Relaxed structures: Ca5SbP2

In Ca5SbP2, one P atom in 8 was replaced by C, S or Se. All runs used one cell of 32 atoms, in which the atoms and the lattice relaxed.

Ca5SbP2 (Fmmm), relaxed in r2SCAN:
{"group": "Fmmm", "cell": {"a": 11.207, "b": 11.209, "c": 13.774}, "sites": [["Ca", "8e", 0.25, 0.25, 0], ["Ca", "16m", 0, 0.1524, 0.1312], ["Ca", "16n", 0.1524, 0, 0.3689], ["P", "8g", 0.1574, 0, 0], ["P", "8h", 0, 0.1574, 0.5], ["Sb", "8f", 0.25, 0.25, 0.25]]}

Ca5SbP2 (Fmmm), relaxed in PBEsol:
{"group": "Fmmm", "cell": {"a": 11.078, "b": 11.08, "c": 13.586}, "sites": [["Ca", "8e", 0.25, 0.25, 0], ["Ca", "16m", 0, 0.1531, 0.132], ["Ca", "16n", 0.1531, 0, 0.368], ["P", "8g", 0.1559, 0, 0], ["P", "8h", 0, 0.1559, 0.5], ["Sb", "8f", 0.25, 0.25, 0.25]]}

Ca5SbP2 (Fmmm), relaxed in HSE06:
{"group": "Fmmm", "cell": {"a": 11.222, "b": 11.226, "c": 13.796}, "sites": [["Ca", "8e", 0.25, 0.25, 0], ["Ca", "16m", 0, 0.1527, 0.131], ["Ca", "16n", 0.1526, 0, 0.3691], ["P", "8g", 0.1572, 0, 0], ["P", "8h", 0, 0.1572, 0.5], ["Sb", "8f", 0.25, 0.25, 0.25]]}

Ca5SbP2 (Fmmm), relaxed in HSEsol:
{"group": "Fmmm", "cell": {"a": 11.118, "b": 11.122, "c": 13.659}, "sites": [["Ca", "8e", 0.25, 0.25, 0], ["Ca", "16m", 0, 0.1528, 0.1313], ["Ca", "16n", 0.1528, 0, 0.3687], ["P", "8g", 0.1566, 0, 0], ["P", "8h", 0, 0.1567, 0.5], ["Sb", "8f", 0.25, 0.25, 0.25]]}

C substituting for P in Ca5SbP2 (Fmmm), 1 in 8, relaxed in r2SCAN:
{"group": "Cmm2", "cell": {"a": 11.155, "b": 13.767, "c": 11.081}, "sites": [["C", "2b", 0, 0.5, 0.0831], ["Ca", "4d", 0.2422, 0.5, 0.0018], ["Ca", "4d", 0.2495, 0.5, 0.4984], ["Ca", "4e", 0, 0.1301, 0.0953], ["Ca", "4e", 0, 0.1317, 0.4021], ["Ca", "4e", 0, 0.3707, 0.6025], ["Ca", "4e", 0, 0.377, 0.9226], ["Ca", "8f", 0.1457, 0.3749, 0.2411], ["Ca", "8f", 0.1537, 0.1304, 0.7511], ["P", "2a", 0, 0, 0.5923], ["P", "2a", 0, 0, 0.9055], ["P", "2b", 0, 0.5, 0.4068], ["P", "4d", 0.1568, 0.5, 0.7507], ["P", "4d", 0.1573, 0, 0.2489], ["Sb", "4c", 0.25, 0.25, 0.5006], ["Sb", "4c", 0.25, 0.25, 0.9989]]}

C substituting for P in Ca5SbP2 (Fmmm), 1 in 8, relaxed in PBEsol:
{"group": "Cmm2", "cell": {"a": 11.025, "b": 13.577, "c": 10.954}, "sites": [["C", "2b", 0, 0.5, 0.0844], ["Ca", "4d", 0.2424, 0.5, 0.0018], ["Ca", "4d", 0.2495, 0.5, 0.4987], ["Ca", "4e", 0, 0.1309, 0.0947], ["Ca", "4e", 0, 0.1325, 0.4027], ["Ca", "4e", 0, 0.3694, 0.602], ["Ca", "4e", 0, 0.3761, 0.9223], ["Ca", "8f", 0.1463, 0.3743, 0.2413], ["Ca", "8f", 0.1539, 0.1315, 0.7511], ["P", "2a", 0, 0, 0.5939], ["P", "2a", 0, 0, 0.9041], ["P", "2b", 0, 0.5, 0.406], ["P", "4d", 0.1555, 0.5, 0.7508], ["P", "4d", 0.1556, 0, 0.2491], ["Sb", "4c", 0.25, 0.25, 0.4992], ["Sb", "4c", 0.25, 0.25, 0.9995]]}

C substituting for P in Ca5SbP2 (Fmmm), 1 in 8, relaxed in HSE06:
{"group": "Cmm2", "cell": {"a": 11.17, "b": 13.794, "c": 11.1}, "sites": [["C", "2b", 0, 0.5, 0.0838], ["Ca", "4d", 0.2424, 0.5, 0.0017], ["Ca", "4d", 0.2493, 0.5, 0.4982], ["Ca", "4e", 0, 0.1297, 0.0952], ["Ca", "4e", 0, 0.1315, 0.4023], ["Ca", "4e", 0, 0.3709, 0.6025], ["Ca", "4e", 0, 0.3774, 0.9235], ["Ca", "8f", 0.1456, 0.3754, 0.2407], ["Ca", "8f", 0.1541, 0.13, 0.7509], ["P", "2a", 0, 0, 0.5925], ["P", "2a", 0, 0, 0.9052], ["P", "2b", 0, 0.5, 0.4073], ["P", "4d", 0.1565, 0.5, 0.7507], ["P", "4d", 0.157, 0, 0.2489], ["Sb", "4c", 0.25, 0.25, 0.5012], ["Sb", "4c", 0.25, 0.25, 0.9982]]}

C substituting for P in Ca5SbP2 (Fmmm), 1 in 8, relaxed in HSEsol:
{"group": "Cmm2", "cell": {"a": 11.062, "b": 13.654, "c": 10.997}, "sites": [["C", "2b", 0, 0.5, 0.0842], ["Ca", "4d", 0.2421, 0.5, 0.0019], ["Ca", "4d", 0.2494, 0.5, 0.4984], ["Ca", "4e", 0, 0.13, 0.095], ["Ca", "4e", 0, 0.1318, 0.4023], ["Ca", "4e", 0, 0.3704, 0.6023], ["Ca", "4e", 0, 0.377, 0.9231], ["Ca", "8f", 0.1456, 0.3752, 0.2408], ["Ca", "8f", 0.1541, 0.1305, 0.751], ["P", "2a", 0, 0, 0.5931], ["P", "2a", 0, 0, 0.9048], ["P", "2b", 0, 0.5, 0.4069], ["P", "4d", 0.156, 0.5, 0.7508], ["P", "4d", 0.1565, 0, 0.249], ["Sb", "4c", 0.25, 0.25, 0.5006], ["Sb", "4c", 0.25, 0.25, 0.9986]]}

S substituting for P in Ca5SbP2 (Fmmm), 1 in 8, relaxed in r2SCAN:
{"group": "Cmm2", "cell": {"a": 11.212, "b": 13.727, "c": 11.2}, "sites": [["Ca", "4d", 0.2459, 0, 0.9989], ["Ca", "4d", 0.2491, 0, 0.5008], ["Ca", "4e", 0, 0.1323, 0.4013], ["Ca", "4e", 0, 0.1327, 0.099], ["Ca", "4e", 0, 0.3665, 0.8992], ["Ca", "4e", 0, 0.3676, 0.5968], ["Ca", "8f", 0.1514, 0.1325, 0.7497], ["Ca", "8f", 0.1538, 0.3654, 0.2535], ["P", "2a", 0, 0, 0.5919], ["P", "2a", 0, 0, 0.9081], ["P", "2b", 0, 0.5, 0.4038], ["P", "4d", 0.1571, 0.5, 0.7521], ["P", "4d", 0.1596, 0, 0.2486], ["S", "2b", 0, 0.5, 0.0866], ["Sb", "4c", 0.25, 0.25, 0.0012], ["Sb", "4c", 0.25, 0.25, 0.5002]]}

S substituting for P in Ca5SbP2 (Fmmm), 1 in 8, relaxed in PBEsol:
{"group": "Cmm2", "cell": {"a": 11.079, "b": 13.546, "c": 11.071}, "sites": [["Ca", "4d", 0.2462, 0, 0.9988], ["Ca", "4d", 0.2492, 0, 0.5008], ["Ca", "4e", 0, 0.133, 0.4022], ["Ca", "4e", 0, 0.1331, 0.0981], ["Ca", "4e", 0, 0.3658, 0.9005], ["Ca", "4e", 0, 0.3669, 0.5963], ["Ca", "8f", 0.1523, 0.1332, 0.7498], ["Ca", "8f", 0.1542, 0.3651, 0.253], ["P", "2a", 0, 0, 0.5936], ["P", "2a", 0, 0, 0.9064], ["P", "2b", 0, 0.5, 0.4027], ["P", "4d", 0.1555, 0.5, 0.7521], ["P", "4d", 0.1578, 0, 0.2487], ["S", "2b", 0, 0.5, 0.0886], ["Sb", "4c", 0.25, 0.25, 0.0011], ["Sb", "4c", 0.25, 0.25, 0.5002]]}

S substituting for P in Ca5SbP2 (Fmmm), 1 in 8, relaxed in HSE06:
{"group": "Cmm2", "cell": {"a": 11.233, "b": 13.75, "c": 11.213}, "sites": [["Ca", "4d", 0.2458, 0, 0.9989], ["Ca", "4d", 0.249, 0, 0.5008], ["Ca", "4e", 0, 0.1323, 0.4015], ["Ca", "4e", 0, 0.1326, 0.0988], ["Ca", "4e", 0, 0.3667, 0.8995], ["Ca", "4e", 0, 0.3678, 0.5964], ["Ca", "8f", 0.1516, 0.1323, 0.7498], ["Ca", "8f", 0.154, 0.3652, 0.2537], ["P", "2a", 0, 0, 0.5921], ["P", "2a", 0, 0, 0.908], ["P", "2b", 0, 0.5, 0.4035], ["P", "4d", 0.1569, 0.5, 0.7521], ["P", "4d", 0.1596, 0, 0.2486], ["S", "2b", 0, 0.5, 0.0862], ["Sb", "4c", 0.25, 0.25, 0.0009], ["Sb", "4c", 0.25, 0.25, 0.5007]]}

S substituting for P in Ca5SbP2 (Fmmm), 1 in 8, relaxed in HSEsol:
{"group": "Cmm2", "cell": {"a": 11.127, "b": 13.614, "c": 11.107}, "sites": [["Ca", "4d", 0.246, 0, 0.9989], ["Ca", "4d", 0.2491, 0, 0.5007], ["Ca", "4e", 0, 0.1326, 0.4016], ["Ca", "4e", 0, 0.1328, 0.0986], ["Ca", "4e", 0, 0.3664, 0.9], ["Ca", "4e", 0, 0.3675, 0.5965], ["Ca", "8f", 0.1518, 0.1326, 0.7498], ["Ca", "8f", 0.154, 0.3652, 0.2533], ["P", "2a", 0, 0, 0.5926], ["P", "2a", 0, 0, 0.9073], ["P", "2b", 0, 0.5, 0.4031], ["P", "4d", 0.1563, 0.5, 0.7522], ["P", "4d", 0.159, 0, 0.2486], ["S", "2b", 0, 0.5, 0.0873], ["Sb", "4c", 0.25, 0.25, 0.0009], ["Sb", "4c", 0.25, 0.25, 0.5006]]}

Se substituting for P in Ca5SbP2 (Fmmm), 1 in 8, relaxed in r2SCAN:
{"group": "Cmm2", "cell": {"a": 11.236, "b": 13.741, "c": 11.248}, "sites": [["Ca", "4d", 0.244, 0, 0.9982], ["Ca", "4d", 0.2492, 0, 0.5011], ["Ca", "4e", 0, 0.1318, 0.4016], ["Ca", "4e", 0, 0.1329, 0.0994], ["Ca", "4e", 0, 0.3649, 0.8945], ["Ca", "4e", 0, 0.3675, 0.5957], ["Ca", "8f", 0.1513, 0.1324, 0.7493], ["Ca", "8f", 0.1555, 0.3645, 0.2554], ["P", "2a", 0, 0, 0.5921], ["P", "2a", 0, 0, 0.9084], ["P", "2b", 0, 0.5, 0.4049], ["P", "4d", 0.1575, 0.5, 0.7513], ["P", "4d", 0.1591, 0, 0.2492], ["Sb", "4c", 0.25, 0.25, 0.0012], ["Sb", "4c", 0.25, 0.25, 0.5007], ["Se", "2b", 0, 0.5, 0.0902]]}

Se substituting for P in Ca5SbP2 (Fmmm), 1 in 8, relaxed in PBEsol:
{"group": "Cmm2", "cell": {"a": 11.103, "b": 13.56, "c": 11.117}, "sites": [["Ca", "4d", 0.2443, 0, 0.9981], ["Ca", "4d", 0.2493, 0, 0.501], ["Ca", "4e", 0, 0.1326, 0.4025], ["Ca", "4e", 0, 0.1334, 0.0986], ["Ca", "4e", 0, 0.3642, 0.8957], ["Ca", "4e", 0, 0.3669, 0.5951], ["Ca", "8f", 0.1523, 0.133, 0.7493], ["Ca", "8f", 0.156, 0.3641, 0.255], ["P", "2a", 0, 0, 0.5937], ["P", "2a", 0, 0, 0.9066], ["P", "2b", 0, 0.5, 0.4036], ["P", "4d", 0.1558, 0.5, 0.7512], ["P", "4d", 0.1574, 0, 0.2492], ["Sb", "4c", 0.25, 0.25, 0.001], ["Sb", "4c", 0.25, 0.25, 0.5009], ["Se", "2b", 0, 0.5, 0.092]]}

Se substituting for P in Ca5SbP2 (Fmmm), 1 in 8, relaxed in HSE06:
{"group": "Cmm2", "cell": {"a": 11.256, "b": 13.763, "c": 11.261}, "sites": [["Ca", "4d", 0.2439, 0, 0.9982], ["Ca", "4d", 0.2491, 0, 0.5012], ["Ca", "4e", 0, 0.1317, 0.4018], ["Ca", "4e", 0, 0.1328, 0.0992], ["Ca", "4e", 0, 0.365, 0.8946], ["Ca", "4e", 0, 0.3676, 0.5952], ["Ca", "8f", 0.1515, 0.1322, 0.7494], ["Ca", "8f", 0.1557, 0.3645, 0.2555], ["P", "2a", 0, 0, 0.5922], ["P", "2a", 0, 0, 0.9082], ["P", "2b", 0, 0.5, 0.4045], ["P", "4d", 0.1573, 0.5, 0.7513], ["P", "4d", 0.1591, 0, 0.2492], ["Sb", "4c", 0.25, 0.25, 0.0012], ["Sb", "4c", 0.25, 0.25, 0.5009], ["Se", "2b", 0, 0.5, 0.0901]]}

Se substituting for P in Ca5SbP2 (Fmmm), 1 in 8, relaxed in HSEsol:
{"group": "Cmm2", "cell": {"a": 11.15, "b": 13.627, "c": 11.155}, "sites": [["Ca", "4d", 0.2441, 0, 0.9982], ["Ca", "4d", 0.2492, 0, 0.5011], ["Ca", "4e", 0, 0.1321, 0.402], ["Ca", "4e", 0, 0.133, 0.099], ["Ca", "4e", 0, 0.3647, 0.8952], ["Ca", "4e", 0, 0.3674, 0.5953], ["Ca", "8f", 0.1517, 0.1324, 0.7493], ["Ca", "8f", 0.1557, 0.3643, 0.2552], ["P", "2a", 0, 0, 0.5928], ["P", "2a", 0, 0, 0.9076], ["P", "2b", 0, 0.5, 0.4041], ["P", "4d", 0.1567, 0.5, 0.7514], ["P", "4d", 0.1585, 0, 0.2491], ["Sb", "4c", 0.25, 0.25, 0.001], ["Sb", "4c", 0.25, 0.25, 0.5009], ["Se", "2b", 0, 0.5, 0.0909]]}
